Relaxed structures: Pmmn Cu3Ge(001) on Fm-3m MgO(100)

4 cells of Cu3Ge(001) on 10 of MgO(100), with [100] along [001]; the film is strained by +0.7% and +0.2% in the plane and −0.2% along its normal. The learned potential PET-MAD placed the film on the substrate, for up to three pairs of terminations. DFT then relaxed up to 6 Å on each side of the interface, with the rest of the substrate held and the rest of the film rigid, and the same atoms of each slab alone.

The interface (72 Cu, 24 Ge, 90 Mg and 90 O atoms), relaxed in r2SCAN+rVV10:
276
Lattice="2.9591 2.9591 0 -14.7953 14.7953 0 0 0 44.8" pbc="T T F"
O 1.477 1.479 6.968
Mg -0.003 2.959 6.984
Mg 2.956 2.959 6.984
O -1.482 4.438 6.968
O 1.477 4.438 6.968
Mg -2.962 5.918 6.984
Mg -0.003 5.918 6.984
O -4.441 7.397 6.968
O -1.482 7.397 6.968
Mg -5.921 8.877 6.984
Mg -2.962 8.877 6.984
O -7.4 10.356 6.968
O -4.441 10.357 6.968
Mg -8.88 11.836 6.984
Mg -5.921 11.836 6.984
O -10.359 13.316 6.968
O -7.4 13.316 6.968
Mg -11.839 14.795 6.984
Mg -8.88 14.795 6.984
O -10.359 16.275 6.968
Mg 1.477 1.479 9.072
O -0.003 2.958 9.091
O 2.956 2.958 9.091
Mg -1.482 4.439 9.072
Mg 1.477 4.439 9.072
O -2.962 5.918 9.091
O -0.003 5.918 9.091
Mg -4.441 7.397 9.072
Mg -1.482 7.397 9.072
O -5.921 8.877 9.091
O -2.962 8.877 9.091
Mg -7.4 10.357 9.072
Mg -4.441 10.357 9.072
O -8.88 11.836 9.091
O -5.921 11.836 9.091
Mg -10.359 13.316 9.072
Mg -7.4 13.316 9.072
O -11.839 14.795 9.091
O -8.88 14.795 9.091
Mg -10.359 16.275 9.072
O 1.478 1.479 11.184
Mg -0.002 2.959 11.167
Mg 2.957 2.959 11.167
O -1.481 4.438 11.184
O 1.478 4.438 11.184
Mg -2.961 5.918 11.167
Mg -0.002 5.918 11.167
O -4.44 7.397 11.184
O -1.481 7.397 11.184
Mg -5.92 8.877 11.167
Mg -2.961 8.877 11.167
O -7.4 10.356 11.184
O -4.44 10.356 11.184
Mg -8.879 11.836 11.167
Mg -5.92 11.836 11.167
O -10.358 13.315 11.184
O -7.399 13.315 11.184
Mg -11.838 14.795 11.167
Mg -8.879 14.795 11.167
O -10.358 16.274 11.184
O 0 0 13.267
Mg -1.479 1.479 13.267
Mg 1.48 1.48 13.267
O -2.959 2.959 13.267
O 0 2.959 13.267
Mg -4.439 4.439 13.267
Mg -1.48 4.439 13.267
O -5.918 5.918 13.267
O -2.959 5.918 13.267
Mg -7.398 7.398 13.267
Mg -4.439 7.398 13.267
O -8.877 8.877 13.267
O -5.918 8.877 13.267
Mg -10.357 10.357 13.267
Mg -7.398 10.357 13.267
O -11.836 11.836 13.267
O -8.877 11.836 13.267
Mg -13.316 13.316 13.267
Mg -10.357 13.316 13.267
O -11.836 14.795 13.267
Mg 0 0 15.359
O -1.479 1.479 15.359
O 1.48 1.48 15.359
Mg -2.959 2.959 15.359
Mg 0 2.959 15.359
O -4.439 4.439 15.359
O -1.48 4.439 15.359
Mg -5.918 5.918 15.359
Mg -2.959 5.918 15.359
O -7.398 7.398 15.359
O -4.439 7.398 15.359
Mg -8.877 8.877 15.359
Mg -5.918 8.877 15.359
O -10.357 10.357 15.359
O -7.398 10.357 15.359
Mg -11.836 11.836 15.359
Mg -8.877 11.836 15.359
O -13.316 13.316 15.359
O -10.357 13.316 15.359
Mg -11.836 14.795 15.359
O 0 0 17.451
Mg -1.48 1.48 17.451
Mg 1.48 1.48 17.451
O -2.959 2.959 17.451
O 0 2.959 17.451
Mg -4.439 4.439 17.451
Mg -1.48 4.439 17.451
O -5.918 5.918 17.451
O -2.959 5.918 17.451
Mg -7.398 7.398 17.451
Mg -4.439 7.398 17.451
O -8.877 8.877 17.451
O -5.918 8.877 17.451
Mg -10.357 10.357 17.451
Mg -7.398 10.357 17.451
O -11.836 11.836 17.451
O -8.877 11.836 17.451
Mg -13.316 13.316 17.451
Mg -10.357 13.316 17.451
O -11.836 14.795 17.451
O -4.435 4.435 19.545
Mg -5.918 5.919 19.549
Mg -2.958 5.918 19.546
O -7.401 7.401 19.545
O -4.438 7.398 19.546
Mg -5.918 8.878 19.546
O -13.316 13.317 19.547
Mg -11.836 14.796 19.547
Mg -0.001 0.001 19.552
O -1.478 1.479 19.554
O 1.479 1.481 19.554
Mg -2.957 2.958 19.552
Mg 0.001 2.959 19.552
O -1.475 4.435 19.553
Mg -8.878 8.879 19.552
O -10.357 10.358 19.552
O -7.401 10.361 19.552
Mg -11.835 11.836 19.552
Mg -8.877 11.837 19.551
O -10.355 13.316 19.552
Mg 1.481 1.48 21.648
Mg -4.44 4.441 21.646
Mg -1.478 4.439 21.645
O -5.918 5.919 21.637
O -2.95 5.911 21.635
Mg -7.395 7.396 21.646
Mg -4.438 7.398 21.642
O -5.926 8.886 21.637
Mg -7.398 10.358 21.644
Mg -13.315 13.316 21.646
Mg -10.356 13.317 21.648
O -11.837 14.797 21.64
O 0.001 0 21.66
Mg -1.478 1.479 21.664
O -2.954 2.956 21.663
O 0.002 2.959 21.667
O -8.88 8.882 21.662
Mg -10.357 10.359 21.661
O -11.836 11.838 21.656
O -8.876 11.837 21.663
O -1.476 1.478 23.724
O -4.435 4.437 23.7
Mg -2.973 5.933 23.71
O -7.4 7.402 23.701
Mg -5.904 8.864 23.714
O -10.358 10.359 23.722
O -13.315 13.317 23.708
Mg -11.833 14.793 23.718
Mg -2.957 2.959 23.793
Mg 0.003 2.957 23.768
Mg -5.918 5.919 23.801
O -4.437 7.398 23.758
Mg -8.878 8.88 23.79
Mg -11.839 11.842 23.788
Mg -8.881 11.841 23.764
O -10.373 13.335 23.827
Mg -14.788 14.79 23.79
O -13.295 16.257 23.844
O -1.491 4.453 23.859
O -7.386 10.348 23.859
Cu -1.673 4.652 26.079
Cu -7.231 10.211 26.072
Cu -12.857 15.84 26.148
Cu -10.852 13.835 26.194
Cu -3.547 6.528 26.421
Cu -5.364 8.345 26.443
Cu 0.145 2.841 26.574
Cu -9.053 12.037 26.565
Ge -4.093 4.115 26.742
Cu -13.334 13.36 26.705
Ge -7.775 7.797 26.757
Ge -0.395 0.421 26.885
Cu -2.287 2.312 26.91
Cu -9.581 9.604 26.901
Ge -11.47 11.496 26.89
Cu -5.932 5.954 26.96
Ge -11.854 14.841 28.32
Cu 1.158 1.829 28.541
Ge -0.813 3.799 28.527
Cu -2.572 5.56 28.482
Cu -6.333 9.322 28.489
Ge -8.092 11.079 28.52
Cu -10.057 13.044 28.549
Ge -4.448 7.435 28.567
Cu -1.298 1.325 29.145
Cu -10.563 10.591 29.147
Cu -3.171 3.199 29.197
Cu -4.986 5.015 29.169
Cu -6.873 6.903 29.168
Cu -8.692 8.722 29.196
Cu -12.428 12.457 29.156
Cu -14.23 14.259 29.159
Cu 0.179 2.809 30.67
Cu -1.683 4.671 30.715
Cu -3.517 6.506 30.693
Cu -5.383 8.373 30.692
Cu -7.22 10.209 30.716
Cu -9.08 12.069 30.671
Cu -10.937 13.925 30.693
Cu -12.761 15.75 30.693
Ge -0.382 0.412 31.379
Cu -2.232 2.261 31.422
Ge -4.081 4.111 31.379
Cu -5.931 5.96 31.422
Ge -7.779 7.81 31.379
Cu -9.629 9.659 31.422
Ge -11.478 11.509 31.379
Cu -13.328 13.357 31.422
Cu 1.097 1.891 32.905
Ge -0.753 3.74 32.948
Cu -2.601 5.59 32.905
Ge -4.451 7.439 32.948
Cu -6.3 9.289 32.905
Ge -8.15 11.138 32.948
Cu -9.999 12.988 32.905
Ge -11.849 14.837 32.948
Cu -1.305 1.333 33.608
Cu -3.159 3.187 33.608
Cu -5.004 5.032 33.608
Cu -6.857 6.886 33.608
Cu -8.703 8.731 33.608
Cu -10.556 10.585 33.608
Cu -12.402 12.43 33.608
Cu -14.255 14.284 33.608
Cu 0.164 2.823 35.156
Cu -1.669 4.655 35.157
Cu -3.535 6.522 35.156
Cu -5.367 8.354 35.157
Cu -7.234 10.221 35.156
Cu -9.066 12.053 35.157
Cu -10.933 13.92 35.156
Cu -12.765 15.752 35.157
Ge -0.38 0.411 35.769
Cu -2.231 2.259 35.759
Ge -4.079 4.11 35.769
Cu -5.93 5.957 35.759
Ge -7.778 7.809 35.769
Cu -9.629 9.656 35.759
Ge -11.477 11.508 35.769
Cu -13.328 13.355 35.759
Cu 1.099 1.893 37.399
Cu -2.599 5.592 37.399
Cu -6.298 9.291 37.399
Cu -9.997 12.99 37.399
Ge -0.752 3.74 37.557
Ge -4.45 7.439 37.557
Ge -8.149 11.138 37.557
Ge -11.848 14.837 37.557
Cu -1.307 1.338 37.902
Cu -3.15 3.182 37.9
Cu -5.006 5.037 37.902
Cu -6.849 6.881 37.9
Cu -8.705 8.736 37.902
Cu -10.548 10.58 37.9
Cu -12.403 12.435 37.902
Cu -14.247 14.279 37.9

The strained slab of Pmmn Cu3Ge(001) alone (72 Cu and 24 Ge atoms), relaxed in r2SCAN+rVV10:
96
Lattice="2.9591 2.9591 0 -14.7953 14.7953 0 0 0 25.6" pbc="T T F"
Cu 0.181 2.821 7.055
Cu -1.672 4.676 7.055
Cu -3.516 6.522 7.055
Cu -5.369 8.376 7.055
Cu -7.215 10.221 7.055
Cu -9.069 12.074 7.055
Cu -10.915 13.919 7.056
Cu -12.769 15.771 7.055
Ge -0.376 0.419 7.377
Ge -4.074 4.119 7.376
Ge -7.772 7.818 7.377
Ge -11.472 11.517 7.377
Cu -2.225 2.269 7.531
Cu -5.923 5.97 7.531
Cu -9.622 9.668 7.531
Cu -13.322 13.366 7.531
Cu 1.104 1.899 9.201
Ge -0.747 3.748 9.168
Cu -2.597 5.596 9.201
Ge -4.446 7.447 9.168
Cu -6.296 9.295 9.201
Ge -8.144 11.145 9.168
Cu -9.994 12.994 9.201
Ge -11.843 14.845 9.168
Cu -1.291 1.334 9.8
Cu -3.162 3.203 9.8
Cu -4.991 5.032 9.8
Cu -6.861 6.901 9.8
Cu -8.69 8.73 9.8
Cu -10.559 10.6 9.8
Cu -12.388 12.43 9.8
Cu -14.257 14.3 9.8
Cu 0.18 2.822 11.346
Cu -1.673 4.674 11.346
Cu -3.519 6.52 11.346
Cu -5.372 8.373 11.346
Cu -7.218 10.219 11.346
Cu -9.07 12.072 11.346
Cu -10.917 13.918 11.346
Cu -12.769 15.771 11.346
Ge -0.377 0.42 12.018
Ge -4.075 4.119 12.018
Ge -7.774 7.817 12.018
Ge -11.473 11.516 12.018
Cu -2.226 2.268 12.061
Cu -5.925 5.967 12.061
Cu -9.624 9.666 12.061
Cu -13.323 13.364 12.061
Cu 1.103 1.898 13.544
Cu -2.596 5.597 13.544
Cu -6.295 9.296 13.544
Cu -9.994 12.995 13.544
Ge -0.747 3.747 13.587
Ge -4.446 7.446 13.587
Ge -8.145 11.145 13.587
Ge -11.844 14.844 13.587
Cu -1.3 1.34 14.247
Cu -3.153 3.195 14.247
Cu -4.999 5.039 14.247
Cu -6.852 6.893 14.247
Cu -8.698 8.738 14.247
Cu -10.551 10.592 14.247
Cu -12.396 12.437 14.247
Cu -14.25 14.291 14.247
Cu 0.169 2.83 15.795
Cu -1.663 4.662 15.796
Cu -3.53 6.529 15.795
Cu -5.362 8.361 15.796
Cu -7.228 10.228 15.795
Cu -9.061 12.06 15.796
Cu -10.927 13.927 15.795
Cu -12.76 15.759 15.796
Ge -0.375 0.419 16.407
Cu -2.226 2.266 16.398
Ge -4.074 4.117 16.407
Cu -5.925 5.965 16.398
Ge -7.773 7.816 16.407
Cu -9.624 9.664 16.398
Ge -11.471 11.515 16.407
Cu -13.323 13.362 16.398
Cu 1.105 1.9 18.038
Cu -2.594 5.599 18.038
Cu -6.293 9.298 18.038
Cu -9.992 12.997 18.038
Ge -0.746 3.747 18.196
Ge -4.445 7.446 18.196
Ge -8.144 11.145 18.196
Ge -11.843 14.844 18.196
Cu -1.302 1.345 18.541
Cu -3.145 3.189 18.539
Cu -5 5.044 18.541
Cu -6.844 6.888 18.539
Cu -8.699 8.743 18.541
Cu -10.543 10.587 18.539
Cu -12.398 12.442 18.541
Cu -14.242 14.286 18.539

The interface (72 Cu, 24 Ge, 90 Mg and 90 O atoms), relaxed in r2SCAN+rVV10:
276
Lattice="2.9591 2.9591 0 -14.7953 14.7953 0 0 0 44.8" pbc="T T F"
O 1.477 1.479 6.84
O -1.482 4.438 6.84
O 1.477 4.438 6.84
O -4.441 7.397 6.84
O -1.482 7.397 6.84
O -7.4 10.356 6.84
O -4.441 10.357 6.84
O -10.359 13.316 6.84
O -7.4 13.316 6.84
O -10.359 16.275 6.84
Mg -0.003 2.959 6.856
Mg 2.956 2.959 6.856
Mg -2.962 5.918 6.856
Mg -0.003 5.918 6.856
Mg -5.921 8.877 6.856
Mg -2.962 8.877 6.856
Mg -8.88 11.836 6.856
Mg -5.921 11.836 6.856
Mg -11.839 14.795 6.856
Mg -8.88 14.795 6.856
Mg 1.477 1.479 8.944
Mg -1.482 4.439 8.944
Mg 1.477 4.439 8.944
Mg -4.441 7.397 8.944
Mg -1.482 7.397 8.944
Mg -7.4 10.357 8.944
Mg -4.441 10.357 8.944
Mg -10.359 13.316 8.944
Mg -7.4 13.316 8.944
Mg -10.359 16.275 8.944
O -0.003 2.958 8.963
O 2.956 2.958 8.963
O -2.962 5.918 8.963
O -0.003 5.918 8.963
O -5.921 8.877 8.963
O -2.962 8.877 8.963
O -8.88 11.836 8.963
O -5.921 11.836 8.963
O -11.839 14.795 8.963
O -8.88 14.795 8.963
Mg -0.002 2.959 11.039
Mg 2.957 2.959 11.039
Mg -2.961 5.918 11.039
Mg -0.002 5.918 11.039
Mg -5.92 8.877 11.039
Mg -2.961 8.877 11.039
Mg -8.879 11.836 11.039
Mg -5.92 11.836 11.039
Mg -11.838 14.795 11.039
Mg -8.879 14.795 11.039
O 1.478 1.479 11.056
O -1.481 4.438 11.056
O 1.478 4.438 11.056
O -4.44 7.397 11.056
O -1.481 7.397 11.056
O -7.4 10.356 11.056
O -4.44 10.356 11.056
O -10.358 13.315 11.056
O -7.399 13.315 11.056
O -10.358 16.274 11.056
O 0 0 13.139
Mg -1.479 1.479 13.139
Mg 1.48 1.48 13.139
O -2.959 2.959 13.139
O 0 2.959 13.139
Mg -4.439 4.439 13.139
Mg -1.48 4.439 13.139
O -5.918 5.918 13.139
O -2.959 5.918 13.139
Mg -7.398 7.398 13.139
Mg -4.439 7.398 13.139
O -8.877 8.877 13.139
O -5.918 8.877 13.139
Mg -10.357 10.357 13.139
Mg -7.398 10.357 13.139
O -11.836 11.836 13.139
O -8.877 11.836 13.139
Mg -13.316 13.316 13.139
Mg -10.357 13.316 13.139
O -11.836 14.795 13.139
Mg 0 0 15.231
O -1.479 1.479 15.231
O 1.48 1.48 15.231
Mg -2.959 2.959 15.231
Mg 0 2.959 15.231
O -4.439 4.439 15.231
O -1.48 4.439 15.231
Mg -5.918 5.918 15.231
Mg -2.959 5.918 15.231
O -7.398 7.398 15.231
O -4.439 7.398 15.231
Mg -8.877 8.877 15.231
Mg -5.918 8.877 15.231
O -10.357 10.357 15.231
O -7.398 10.357 15.231
Mg -11.836 11.836 15.231
Mg -8.877 11.836 15.231
O -13.316 13.316 15.231
O -10.357 13.316 15.231
Mg -11.836 14.795 15.231
O 0 0 17.324
Mg -1.48 1.48 17.324
Mg 1.48 1.48 17.324
O -2.959 2.959 17.324
O 0 2.959 17.324
Mg -4.439 4.439 17.324
Mg -1.48 4.439 17.324
O -5.918 5.918 17.324
O -2.959 5.918 17.324
Mg -7.398 7.398 17.324
Mg -4.439 7.398 17.324
O -8.877 8.877 17.324
O -5.918 8.877 17.324
Mg -10.357 10.357 17.324
Mg -7.398 10.357 17.324
O -11.836 11.836 17.324
O -8.877 11.836 17.324
Mg -13.316 13.316 17.324
Mg -10.357 13.316 17.324
O -11.836 14.795 17.324
Mg 0.001 0 19.431
O -1.475 1.476 19.431
O 1.48 1.48 19.433
Mg -2.956 2.957 19.421
Mg 0.003 2.957 19.432
O -4.439 4.44 19.418
O -1.476 4.436 19.42
Mg -5.916 5.917 19.416
Mg -2.957 5.917 19.422
O -7.397 7.398 19.419
O -4.442 7.402 19.419
Mg -8.878 8.879 19.416
Mg -5.917 8.877 19.417
O -10.355 10.355 19.418
O -7.394 10.353 19.42
Mg -11.838 11.839 19.421
Mg -8.878 11.837 19.422
O -13.319 13.32 19.431
O -10.359 13.319 19.42
Mg -11.838 14.798 19.431
Mg -1.48 1.482 21.532
O -2.951 2.953 21.512
O 0.002 2.959 21.55
Mg -4.438 4.439 21.511
Mg -1.479 4.44 21.527
O -5.933 5.934 21.516
O -2.962 5.923 21.506
Mg -7.396 7.398 21.493
Mg -4.436 7.397 21.523
O -8.861 8.862 21.519
O -5.917 8.878 21.539
Mg -10.355 10.356 21.51
Mg -7.397 10.357 21.524
O -11.841 11.842 21.51
O -8.871 11.832 21.507
Mg -13.311 13.314 21.532
Mg -10.355 13.315 21.526
O -11.834 14.795 21.549
O 0.002 0 21.552
Mg 1.481 1.479 21.554
Mg 0.002 -0.001 23.641
O 1.482 1.48 23.607
Mg -2.979 2.981 23.593
O -4.446 4.448 23.599
O -1.487 4.449 23.587
Mg -5.901 5.901 23.599
O -4.446 7.406 23.596
Mg -8.892 8.893 23.605
O -7.389 10.349 23.599
O -10.348 10.35 23.602
Mg -11.814 11.815 23.589
Mg -8.871 11.832 23.649
O -10.344 13.305 23.589
Mg -0.008 2.97 23.707
Mg -2.962 5.923 23.652
Mg -5.916 8.878 23.663
Mg -11.823 14.785 23.709
O -1.504 1.508 23.768
O -7.394 7.397 23.769
O -13.282 13.285 23.762
Cu -1.74 1.764 26.032
Cu -12.978 13 26.036
Ge -7.354 7.378 26.147
Ge -10.997 11.022 26.339
Ge -3.689 3.717 26.36
Cu -5.491 5.52 26.424
Cu -9.196 9.223 26.45
Ge -14.749 14.777 26.459
Cu -10.502 13.488 26.717
Cu -1.232 4.219 26.757
Cu -4.975 7.961 26.813
Cu -6.755 9.739 26.831
Cu 0.588 2.398 26.913
Cu -3.067 6.054 26.935
Cu -8.672 11.657 26.928
Cu -12.33 15.313 26.917
Cu -2.671 2.702 28.344
Cu -12.025 12.054 28.319
Cu -0.893 0.919 28.47
Cu -4.538 4.567 28.537
Cu -6.443 6.469 28.478
Cu -8.245 8.271 28.493
Cu -10.162 10.189 28.54
Cu -13.807 13.833 28.471
Ge -0.322 3.31 29.109
Cu -2.12 5.11 29.128
Ge -4.026 7.012 29.062
Cu -5.864 8.85 29.146
Ge -7.711 10.697 29.056
Cu -9.619 12.608 29.121
Ge -11.412 14.399 29.103
Cu -13.267 16.253 29.14
Cu -12.887 12.916 30.646
Cu -1.804 1.834 30.65
Ge -3.633 3.664 30.712
Cu -5.496 5.526 30.666
Ge -7.345 7.374 30.709
Cu -9.197 9.227 30.666
Ge -11.06 11.09 30.709
Ge -14.743 14.773 30.718
Cu 0.611 2.379 31.398
Cu -1.247 4.236 31.397
Cu -3.088 6.077 31.398
Cu -4.946 7.934 31.397
Cu -6.787 9.776 31.398
Cu -8.645 11.633 31.397
Cu -10.485 13.475 31.398
Cu -12.343 15.332 31.397
Cu -0.877 0.908 32.873
Cu -2.717 2.748 32.872
Cu -4.576 4.606 32.873
Cu -6.416 6.447 32.872
Cu -8.275 8.305 32.873
Cu -10.115 10.146 32.872
Cu -11.974 12.004 32.873
Cu -13.814 13.845 32.872
Ge -0.316 3.308 33.539
Ge -4.015 7.006 33.539
Ge -7.714 10.705 33.539
Ge -11.412 14.404 33.539
Cu -2.167 5.157 33.619
Cu -5.866 8.855 33.619
Cu -9.565 12.554 33.619
Cu -13.264 16.253 33.619
Cu -1.799 1.827 35.094
Ge -3.647 3.676 35.139
Cu -5.498 5.526 35.094
Ge -7.346 7.375 35.139
Cu -9.197 9.225 35.094
Ge -11.044 11.074 35.139
Cu -12.896 12.924 35.094
Ge -14.743 14.773 35.139
Cu 0.59 2.397 35.788
Cu -1.227 4.214 35.788
Cu -3.108 6.096 35.788
Cu -4.925 7.912 35.788
Cu -6.807 9.795 35.788
Cu -8.624 11.611 35.788
Cu -10.506 13.494 35.788
Cu -12.323 15.31 35.788
Cu -0.888 0.918 37.339
Cu -2.704 2.735 37.339
Cu -4.587 4.617 37.339
Cu -6.403 6.433 37.339
Cu -8.286 8.315 37.339
Cu -10.102 10.132 37.339
Cu -11.985 12.014 37.339
Cu -13.801 13.831 37.339
Cu -2.166 5.155 37.913
Cu -5.865 8.854 37.913
Cu -9.564 12.553 37.913
Cu -13.263 16.252 37.913
Ge -0.318 3.307 38.013
Ge -4.016 7.006 38.013
Ge -7.715 10.704 38.013
Ge -11.414 14.403 38.013

The strained slab of Pmmn Cu3Ge(001) alone (72 Cu and 24 Ge atoms), relaxed in r2SCAN+rVV10:
96
Lattice="2.9591 2.9591 0 -14.7953 14.7953 0 0 0 25.6" pbc="T T F"
Ge -3.636 3.677 6.888
Ge -7.335 7.376 6.888
Ge -11.034 11.075 6.888
Ge -14.732 14.774 6.888
Cu -1.786 1.828 7.001
Cu -5.485 5.527 7.001
Cu -9.184 9.226 7.001
Cu -12.883 12.925 7.001
Cu 0.641 2.36 7.563
Cu -1.255 4.255 7.564
Cu -3.058 6.059 7.563
Cu -4.954 7.954 7.564
Cu -6.757 9.757 7.563
Cu -8.652 11.653 7.564
Cu -10.456 13.456 7.563
Cu -12.351 15.352 7.564
Cu -0.847 0.888 9.114
Cu -2.726 2.768 9.114
Cu -4.546 4.587 9.114
Cu -6.425 6.467 9.114
Cu -8.245 8.286 9.114
Cu -10.124 10.165 9.114
Cu -11.943 11.985 9.114
Cu -13.823 13.864 9.114
Ge -0.307 3.308 9.738
Ge -4.006 7.006 9.738
Ge -7.705 10.705 9.738
Ge -11.403 14.404 9.738
Cu -2.157 5.157 9.822
Cu -5.856 8.856 9.822
Cu -9.554 12.555 9.822
Cu -13.253 16.254 9.822
Cu -1.786 1.828 11.313
Cu -5.485 5.527 11.313
Cu -9.184 9.226 11.313
Cu -12.883 12.925 11.313
Ge -3.636 3.678 11.381
Ge -7.335 7.377 11.381
Ge -11.034 11.076 11.381
Ge -14.733 14.774 11.381
Cu 0.622 2.38 12.064
Cu -1.236 4.237 12.063
Cu -3.077 6.078 12.064
Cu -4.935 7.935 12.063
Cu -6.776 9.777 12.064
Cu -8.634 11.634 12.063
Cu -10.475 13.476 12.064
Cu -12.333 15.333 12.063
Cu -0.867 0.909 13.539
Cu -2.707 2.749 13.538
Cu -4.565 4.607 13.539
Cu -6.405 6.448 13.538
Cu -8.264 8.306 13.539
Cu -10.104 10.147 13.538
Cu -11.963 12.005 13.539
Cu -13.803 13.846 13.538
Ge -0.305 3.309 14.205
Ge -4.004 7.007 14.205
Ge -7.703 10.706 14.205
Ge -11.402 14.405 14.205
Cu -2.156 5.157 14.285
Cu -5.855 8.856 14.285
Cu -9.554 12.555 14.285
Cu -13.253 16.254 14.285
Cu -1.788 1.828 15.76
Ge -3.636 3.677 15.804
Cu -5.487 5.527 15.76
Ge -7.335 7.376 15.804
Cu -9.186 9.226 15.76
Ge -11.034 11.075 15.804
Cu -12.885 12.925 15.76
Ge -14.732 14.774 15.804
Cu 0.601 2.398 16.454
Cu -1.216 4.215 16.454
Cu -3.098 6.097 16.454
Cu -4.915 7.913 16.454
Cu -6.796 9.796 16.454
Cu -8.613 11.612 16.454
Cu -10.495 13.495 16.454
Cu -12.312 15.311 16.454
Cu -0.877 0.919 18.004
Cu -2.694 2.736 18.005
Cu -4.576 4.618 18.004
Cu -6.392 6.434 18.005
Cu -8.275 8.316 18.004
Cu -10.091 10.133 18.005
Cu -11.974 12.015 18.004
Cu -13.79 13.832 18.005
Cu -2.155 5.156 18.579
Cu -5.854 8.855 18.579
Cu -9.553 12.554 18.579
Cu -13.252 16.253 18.579
Ge -0.307 3.308 18.679
Ge -4.005 7.007 18.679
Ge -7.704 10.705 18.679
Ge -11.403 14.404 18.679
